Relaxed structures: amorphous Hf85Nb10Al5 oxide

A learned potential made each cell by melting and quenching, and DFT then relaxed it at 0 K.

A cell of the glass, with its volume free (AlHf28Nb3O65), relaxed in r2SCAN+rVV10:
97
Lattice="10.683 0 0 0 10.683 0 0 0 10.683" pbc="T T T"
Hf 5.75 4.401 0.131
Hf 9.908 5.844 0.055
Nb 7.015 7.396 0.064
O 7.845 5.515 0.548
O 3.946 5.309 0.692
O 1.332 5.852 0.677
Hf 2.35 3.997 0.77
O 6.018 9.01 0.873
O 8.472 8.425 1.022
O 3.923 2.837 1.161
O 9.019 0.242 1.335
O 0.708 9.549 1.426
O 0.701 3.023 1.593
Hf 1.668 7.722 1.556
Hf 0.493 0.843 1.703
O 8.51 2.836 1.818
O 6.175 6.668 1.814
O 6.364 0.959 1.853
Hf 4.33 1.061 1.947
O 9.778 5.316 2.14
O 6.12 4.215 2.303
Hf 7.445 9.92 2.298
O 2.295 0.993 2.498
Hf 7.755 5.508 2.609
O 3.451 7.381 2.556
Hf 4.447 5.626 2.669
Nb 10.055 3.497 2.952
O 3.928 9.96 3.03
O 2.774 4.471 3.144
Hf 6.909 2.44 3.29
O 0.83 7.359 3.304
O 10.292 1.537 3.409
O 4.908 2.029 3.741
O 8.833 9.102 3.702
O 6.386 8.911 3.751
O 7.816 0.791 3.881
O 8.37 3.995 3.938
Hf 4.554 8.27 4.141
Hf 2.576 0.106 4.37
O 4.959 6.311 4.404
O 7.707 6.378 4.43
O 0.273 3.921 4.519
O 0.749 9.897 4.506
Hf 9.527 0.045 4.673
Nb 2.153 4.182 4.901
O 2.027 1.953 5.002
Hf 0.979 7.82 5.181
O 6.617 3.188 5.251
Hf 7.636 8.268 5.275
O 2.893 8.724 5.268
O 4.441 0.189 5.478
O 1.807 5.874 5.509
O 9.749 7.799 5.837
Hf 5.061 2.097 5.875
Hf 7.553 4.92 5.917
O 3.708 3.77 5.958
O 8.148 10.026 6.128
O 5.44 8.31 6.166
O 10.12 1.028 6.395
Al 1.145 1.483 6.494
O 2.099 0.068 6.866
O 9.143 4.598 7.014
O 5.933 5.089 7.027
O 7.638 7.071 7.046
Hf 3.791 9.71 6.991
O 1.308 3.14 7.149
O 6.647 1.524 7.316
O 1.068 7.891 7.49
Hf 8.447 0.533 7.736
O 4.09 1.916 7.66
Hf 5.582 6.881 7.751
Hf 9.682 7.518 7.862
Hf 3.203 3.735 8.083
Hf 10.43 3.829 8.311
O 3.28 5.712 8.258
O 3.792 8.125 8.308
O 5.01 10.358 8.413
O 9.481 9.452 8.539
O 9.293 2.178 8.563
O 0.154 5.845 8.756
Hf 2.06 7.098 9.03
Hf 5.601 1.551 9.106
O 6.294 8.299 9.199
O 4.693 3.455 9.402
O 7.622 0.472 9.615
O 1.818 3.611 9.582
O 8.626 7.046 9.576
O 5.919 6.018 9.666
Hf 4.631 9.248 10.081
O 9.747 3.925 10.24
O 6.884 2.815 10.275
O 10.653 0.819 10.415
O 0.304 7.817 10.35
O 4.45 0.489 10.648
Hf 8.704 1.982 10.593
O 2.928 8.247 10.612
Hf 9.866 9.531 10.586

A cell of the glass, with its volume free (Al2Hf27Nb4O67), relaxed in r2SCAN+rVV10:
100
Lattice="10.7881 0 0 0 10.7881 0 0 0 10.7881" pbc="T T T"
O 3.466 3.445 0.104
Hf 9.592 7.206 0.089
O 0.665 6.344 0.195
O 8.84 5.309 0.334
Hf 5.816 10.313 0.333
O 6.407 4.064 0.572
Hf 3.181 1.491 0.769
O 5.477 1.542 0.821
Hf 1.891 4.723 0.771
O 10.321 0.3 1.096
Hf 10.684 2.284 1.22
O 2.04 10.432 1.321
O 2.866 6.524 1.358
Nb 3.024 8.781 1.434
Al 4.718 6.14 1.507
O 9.622 8.358 1.785
Hf 8.63 10.316 1.845
O 1.717 2.493 1.902
Hf 7.811 4.766 1.993
O 6.776 9.293 2.044
O 4.375 10.312 2.036
O 6.453 6.272 2.085
O 7.71 1.208 2.381
O 9.563 3.476 2.53
O 4.44 7.736 2.525
O 1.198 4.933 2.704
O 4.093 4.976 2.762
O 1.784 8.386 2.863
O 9.014 6.053 3.075
Hf 6.349 7.865 3.319
O 6.734 3.892 3.481
Hf 2.423 6.374 3.454
O 5.028 1.957 3.659
Hf 9.755 7.923 3.784
O 9.102 9.972 3.768
Hf 10.351 4.758 4
Hf 4.66 0.033 4.107
Hf 7.125 2.023 4.072
Hf 4.756 4.058 4.448
O 0.401 6.594 4.368
Al 1.916 9.158 4.532
O 2.824 10.607 4.572
O 7.904 7.875 4.656
O 5.494 9.009 4.758
O 8.951 1.745 4.943
O 2.853 7.791 5.048
O 2.993 5.285 5.081
O 0.271 9.2 5.055
O 5.593 5.814 5.279
O 6.345 0.568 5.4
O 3.362 2.903 5.457
O 8.779 4.533 5.452
Hf 9.772 10.711 5.52
O 0.475 3.736 5.586
O 6.174 3.205 6.008
Hf 6.833 8.732 6.382
O 0.139 1.186 6.532
Nb 2.226 3.92 6.503
Hf 9.443 2.925 6.587
Hf 7.055 5.163 6.586
Hf 3.442 6.764 6.64
O 8.652 9.724 6.765
O 7.459 7.043 7.163
Hf 5.971 1.547 7.293
O 1.556 5.826 7.261
O 4.539 0.153 7.363
O 3.858 4.876 7.389
O 4.919 8.002 7.415
O 8.057 1.436 7.466
O 8.242 4.031 7.91
O 2.462 2.783 7.968
O 2.496 7.95 8.047
Hf 1.022 1.431 8.332
O 10.598 3.095 8.262
O 6.818 9.264 8.336
O 6.059 5.425 8.393
Hf 3.758 9.612 8.62
O 1.888 10.4 8.587
Hf 8.291 10.615 8.736
O 10.199 6.044 8.845
O 5.542 2.936 8.894
Nb 1.215 6.759 9.031
Hf 6.227 7.322 9.118
O 10.21 0.29 9.153
O 6.495 0.759 9.308
Hf 4.388 4.602 9.323
Hf 9.476 4.26 9.482
O 2.497 5.465 9.638
O 10.681 8.438 9.663
O 3.933 0.17 10.195
O 7.81 7.55 10.168
O 4.998 8.733 10.201
O 1.425 1.423 10.394
Hf 0.83 10.118 10.396
Nb 6.64 2.486 10.454
O 8.558 2.563 10.517
O 4.984 6.147 10.521
O 2.307 8.53 10.504
O 0.27 3.781 10.771
O 7.883 10.251 10.754

A cell of the glass, with its volume free (AlHf29Nb3O67), relaxed in r2SCAN+rVV10:
100
Lattice="10.8731 0 0 0 10.8731 0 0 0 10.8731" pbc="T T T"
O 0.438 9.67 0.225
Hf 8.038 0.81 0.322
O 8.609 4.93 0.302
Nb 4.753 1.104 0.437
O 6.02 10.531 0.47
O 3.648 5.664 0.762
O 6.447 2.1 0.876
O 1.068 2.658 0.875
Hf 10.43 4.173 0.892
Nb 0.139 7.48 0.904
O 2.954 0.388 1.025
O 9.161 2.456 1.156
O 6.197 4.876 1.235
O 2.11 7.882 1.221
O 4.06 2.648 1.402
O 6.262 7.82 1.43
Hf 7.837 6.468 1.479
Hf 4.254 7.539 1.554
O 8.909 8.212 1.56
O 10.113 6.127 1.829
O 9.032 0.115 1.923
O 0.797 0.503 2.2
Hf 4.433 4.472 2.256
Hf 1.952 9.664 2.319
Hf 2.299 2.018 2.448
O 4.039 9.337 2.503
O 0.206 8.54 2.661
O 2.467 4.018 2.819
O 10.389 3.865 2.941
Hf 9.919 1.702 2.984
O 4.678 6.349 3.133
Hf 8.794 9.444 3.197
O 7.668 5.797 3.372
O 6.931 9.908 3.53
O 3.654 1.095 3.74
O 0.901 2.116 4.005
Hf 5.08 10.39 4.007
O 8.383 2.579 4.084
O 5.124 3.9 4.092
Hf 1.152 4.519 4.332
O 2.023 6.286 4.331
O 2.046 9.26 4.263
O 9.395 0.271 4.453
Hf 8.962 4.551 4.466
Hf 0.607 7.642 4.503
O 10.394 5.94 4.617
Hf 5.912 5.91 4.749
O 9.603 8.615 4.859
O 5.889 1.181 5.041
Hf 4.252 2.509 5.299
O 6.423 7.769 5.321
O 2.442 3.454 5.505
Hf 7.826 1.254 5.565
O 4.455 9.653 5.648
O 10.484 3.635 5.66
O 7.447 4.86 5.71
O 0.785 10.86 5.926
Hf 0.829 2.006 6.077
Hf 2.57 9.918 6.256
O 5.021 5.467 6.433
O 0.829 8.311 6.386
Hf 9.942 9.905 6.452
O 7.837 10.219 6.462
O 2.94 1.142 6.566
O 9.771 1.24 6.942
O 7.598 2.595 7.007
Nb 7.049 8.407 6.959
O 4.844 2.923 7.176
Hf 6.404 4.362 7.396
O 8.913 8.147 7.498
O 7.069 6.549 7.689
O 1.244 3.015 7.803
O 10.758 6.069 8.044
O 2.623 9.119 8.039
Hf 3.171 2.274 8.339
Hf 1.056 7.973 8.315
O 10.74 9.711 8.342
Hf 9.187 2.51 8.437
O 6.044 8.993 8.394
O 8.211 4.439 8.636
Hf 8.81 6.445 8.722
O 2.37 6.453 8.787
Hf 1.084 4.731 8.968
O 2.067 0.984 9.356
O 3.008 4.032 9.379
O 5.679 4.645 9.368
O 4.671 1.54 9.59
O 7.676 2.082 9.614
O 10.439 3.571 9.703
Hf 4.031 5.826 9.715
Al 9.928 9.692 9.887
O 9.901 0.799 9.957
O 10.257 7.77 9.962
O 7.638 7.082 10.247
O 8.204 9.843 10.196
O 4.615 7.695 10.361
Hf 6.465 8.704 10.368
Hf 7.045 3.815 10.629
Hf 0.873 0.833 10.831
O 0.751 5.655 10.845

A cell of the glass, with its volume free (Al3Hf28Nb3O68), relaxed in r2SCAN+rVV10:
102
Lattice="10.7459 0 0 0 10.7459 0 0 0 10.7459" pbc="T T T"
O 0.685 10.504 0.017
O 0.795 2.547 0.114
O 4.432 8.908 0.315
O 7.472 8.92 0.507
O 6.094 0.454 0.667
O 3.376 0.888 0.786
O 0.413 5.407 0.788
O 8.973 3.738 0.924
O 9.974 8.083 0.85
O 8.738 0.469 1.174
O 6.56 2.829 1.164
O 3.823 3.489 1.228
O 2.137 8.36 1.244
O 3.773 6.011 1.267
Hf 4.926 1.775 1.843
Hf 1.857 1.916 1.814
O 7.452 6.319 1.848
Hf 0.579 7.158 1.822
Hf 3.994 7.912 2.064
Hf 7.176 10.23 2.225
Hf 10.47 4.109 2.347
Hf 7.375 4.336 2.273
O 5.829 8.678 2.488
O 1.704 0.1 2.572
O 1.715 3.907 2.573
O 0.059 2.117 2.87
Hf 3.514 4.712 2.882
O 8.308 8.728 3.014
O 5.574 3.903 3.15
O 10.445 5.902 3.198
O 5.767 0.579 3.331
O 3.442 2.067 3.353
O 8.704 3.415 3.49
O 4.85 6.548 3.581
Hf 6.903 7.4 3.635
O 2.224 6.415 3.682
O 0.305 8.398 3.737
O 3.47 8.765 3.876
O 8.127 0.281 4.134
Hf 1.734 9.869 4.197
O 7.317 5.481 4.314
Hf 9.61 1.716 4.398
Hf 9.279 9.255 4.693
O 10.642 0.002 4.774
O 3.748 4.268 4.891
Hf 0.48 6.712 5.026
O 9.138 7.234 5.035
Hf 5.781 4.318 5.182
Hf 3.603 7.08 5.204
Nb 3.077 2.328 5.315
O 1.427 3.038 5.295
O 6.598 8.715 5.259
Hf 6.257 0.37 5.399
O 5.664 2.3 5.516
O 10.174 5.041 5.542
O 2.453 0.426 5.615
Al 8.479 5.601 5.758
O 1.943 8.502 5.936
O 5.279 6.113 6.123
O 9.821 2.504 6.184
O 2.115 5.859 6.271
O 7.452 4.177 6.41
O 4.701 0.192 6.653
O 7.768 0.92 6.722
O 9.091 9.243 6.706
Hf 0.578 4.095 6.909
O 4.142 8.149 6.985
O 3.57 2.678 7.071
O 7.938 6.669 7.143
O 0.133 7.105 7.234
Hf 6.168 7.692 7.197
Hf 3.014 9.87 7.229
Hf 8.327 2.804 7.538
Al 9.312 7.712 7.614
O 6.633 9.568 7.812
Al 8.302 10.342 7.865
O 9.598 4.327 7.956
O 0.928 2.53 8.086
Hf 2.029 6.759 8.116
Hf 4.826 1.749 8.314
O 9.997 0.012 8.638
O 2.137 0.382 8.694
O 6.707 2.343 8.831
O 1.1 5.114 8.762
O 2.309 8.62 8.884
O 3.616 5.939 9.171
O 8.869 8.359 9.173
O 4.427 10.662 9.156
Nb 0.526 1.256 9.32
O 6.155 7.583 9.269
O 9.332 2.39 9.45
O 7.782 0.065 9.557
O 4.275 3.16 9.551
Hf 10.27 4.362 9.927
O 8.971 5.801 9.916
Hf 6.042 9.591 9.858
Nb 4.376 4.827 10.439
Hf 2.704 9.895 10.513
O 6.157 5.253 10.604
Hf 7.589 6.911 10.595
Hf 9.467 9.711 10.575
Hf 7.785 1.828 10.679

A cell of the glass, with its volume free (AlHf28Nb3O65), relaxed in r2SCAN+rVV10:
97
Lattice="10.5379 0 0 0 10.5379 0 0 0 10.5379" pbc="T T T"
O 1.052 5.633 0.011
O 9.069 3.926 0.204
O 3.832 2.709 0.733
O 7.138 9.198 0.69
O 6.922 2.631 0.82
O 1.928 8.314 0.792
O 5.615 4.82 0.907
O 7.724 6.489 0.88
Hf 10.451 1.504 0.96
Hf 2.162 3.877 0.971
O 5.307 0.32 1.095
Hf 7.324 0.666 1.392
O 3.133 5.598 1.549
O 4.756 7.928 1.455
Hf 7.594 4.571 1.586
Hf 0.012 9.084 1.639
Al 4.472 1.617 1.924
O 1.29 0.299 2.14
O 0.494 3.155 2.084
O 9.203 0.265 2.241
Hf 6.681 7.647 2.311
Hf 2.91 7.408 2.464
Hf 4.642 4.814 2.763
O 0.851 7.618 2.815
O 8.762 8.318 2.766
O 5.405 2.777 2.931
O 2.918 3.554 2.974
O 9.127 5.514 2.986
O 8.165 3.252 3.088
O 6.466 5.774 3.053
O 6.844 0.538 3.44
O 3.757 0.864 3.4
O 3.184 9.04 3.584
Hf 10.074 3.867 3.702
O 6.104 8.638 3.883
O 3.889 6.353 3.963
Nb 1.792 10.485 3.974
Hf 9.88 7.056 4.08
O 0.082 9.713 4.076
O 0.757 5.42 4.234
Hf 6.831 2.471 4.417
Hf 8.587 10.097 4.378
O 1.586 1.651 4.617
Hf 3.449 2.619 4.613
Hf 4.846 9.919 4.681
O 4.887 4.158 4.819
O 8.646 1.531 4.9
O 8.687 8.276 5.328
O 5.09 1.543 5.51
O 10.283 3.525 5.657
O 0.809 7.698 5.75
O 2.902 10.066 5.777
Hf 4.489 5.762 5.948
O 7.31 3.588 5.981
O 2.437 3.784 5.984
O 9.356 5.977 6.137
O 6.411 10.045 6.117
Hf 0.825 5.403 6.242
O 4.509 8.092 6.19
O 9.659 10.396 6.386
O 2.68 6.271 6.579
Hf 9.582 1.921 6.72
O 6.319 6.363 6.682
Hf 2.531 8.307 6.809
Hf 9.875 8.54 6.999
Hf 7.782 5.065 7.161
Hf 6.241 8.381 7.339
Hf 5.682 1.079 7.468
O 0.85 1.729 7.631
O 4.393 4.247 7.574
O 7.703 1.436 7.694
Nb 2.635 3.354 7.856
O 3.428 1.641 8.013
O 0.983 4.367 8.019
O 1.149 9.288 8.049
O 9.125 3.543 8.105
O 8.167 8.617 8.053
O 0.367 6.822 8.199
O 5.352 9.925 8.418
O 8.578 6.108 8.836
O 3.014 7.635 8.836
O 6.757 4.363 8.892
Hf 1.716 0.517 9.064
O 5.758 2.041 9.218
Hf 10.088 4.946 9.332
O 6.012 7.731 9.286
Hf 7.77 2.611 9.404
O 3.032 4.262 9.58
Nb 1.42 7.397 9.744
Hf 5.009 3.839 9.794
Hf 8.005 7.748 9.927
O 3.244 10.211 9.971
O 1.267 2.359 10.232
O 8.719 1.137 10.437
Hf 4.884 9.249 10.375
O 0.403 10.402 10.449
O 9.998 8.029 10.495

A cell of the glass, with its volume free (Al2Hf28Nb4O69), relaxed in r2SCAN+rVV10:
103
Lattice="10.8188 0 0 0 10.8188 0 0 0 10.8188" pbc="T T T"
Hf 9.389 7.803 0.013
O 2.457 5.873 0.093
O 9.035 5.74 0.155
O 8.086 0.225 0.256
O 4.953 5.201 0.372
O 0.504 7.292 0.437
Hf 4.953 3.022 0.522
O 0.269 4.182 0.617
Hf 2.322 0.712 0.672
Hf 9.175 3.762 0.8
O 4.075 10.292 0.751
O 7.083 4.028 0.86
O 0.085 0.828 1.169
O 3.128 2.582 1.415
O 6.348 9.727 1.437
O 6 1.479 1.451
O 6.663 6.834 1.486
O 3.957 7.57 1.737
O 8.897 8.22 1.817
Hf 1.937 6.907 1.912
Al 4.741 9.126 1.856
O 8.672 2.264 2.125
Hf 7.646 0.333 2.234
Hf 4.97 5.878 2.31
O 5.107 3.757 2.532
O 1.921 0.381 2.63
O 3.046 5.381 2.795
O 8.815 4.854 2.885
O 0.798 3.053 2.954
Hf 7.075 3.506 3.078
Hf 8.019 6.989 3.087
O 1.648 8.514 3.094
Hf 10.805 1.165 3.178
O 0.596 6.133 3.316
Hf 2.875 3.417 3.367
O 9.211 10.659 3.424
O 4.449 9.599 3.483
O 6.409 5.65 3.756
O 6.972 1.512 3.937
Hf 10.536 4.431 4.045
O 7.079 8.517 4.104
O 3.582 1.696 4.208
Hf 2.832 10.566 4.293
O 9.469 7.503 4.444
O 9.657 2.553 4.574
Hf 0.707 7.795 4.695
O 1.043 0.729 4.955
O 4.284 3.826 4.97
O 7.193 3.723 5.103
O 1.553 4.059 5.051
O 4.602 7.06 5.109
Hf 5.376 9.029 5.247
Nb 8.089 1.92 5.529
O 2.507 8.925 5.495
Hf 8.664 9.141 5.457
O 4.522 0.05 5.641
Hf 5.554 5.279 5.81
O 10.695 9.285 5.8
Nb 4.674 2.044 5.873
O 9.058 0.345 6.037
O 9.991 5.152 5.999
O 1.428 6.584 6.182
O 6.924 9.554 6.43
O 6.492 1.501 6.648
Hf 0.231 0.257 6.725
Hf 3.216 7.455 6.739
Hf 0.993 4.655 6.831
O 6.961 6.299 6.87
O 3.367 1.875 7.136
O 5.455 3.623 7.091
O 8.712 8.009 7.149
O 8.626 2.834 7.238
O 4.814 8.55 7.216
O 4.01 5.688 7.262
O 0.805 2.576 7.401
Hf 8.888 6.058 7.704
O 1.356 9.916 7.953
Hf 6.646 8.256 8.054
O 10.002 0.884 8.335
Al 10.049 2.728 8.34
Hf 6.859 2.941 8.255
O 10.296 4.558 8.47
O 2.001 4.582 8.696
O 2.552 7.439 8.736
Hf 2.653 2.535 8.852
O 7.537 4.736 8.872
O 10.582 7.039 8.875
O 5.496 6.853 9.312
Nb 1.143 8.693 9.303
O 6.214 9.809 9.349
Hf 3.812 5.718 9.408
O 4.236 3.706 9.466
O 7.92 7.378 9.467
O 6.276 1.904 9.814
O 1.295 1.574 9.919
O 10.143 9.434 9.893
O 9.249 2.599 9.976
O 3.919 1.324 10.136
Hf 0.625 5.489 10.068
Hf 9.873 0.604 10.326
Hf 6.875 5.852 10.512
Nb 5.73 0.173 10.66
O 1.854 9.622 10.673
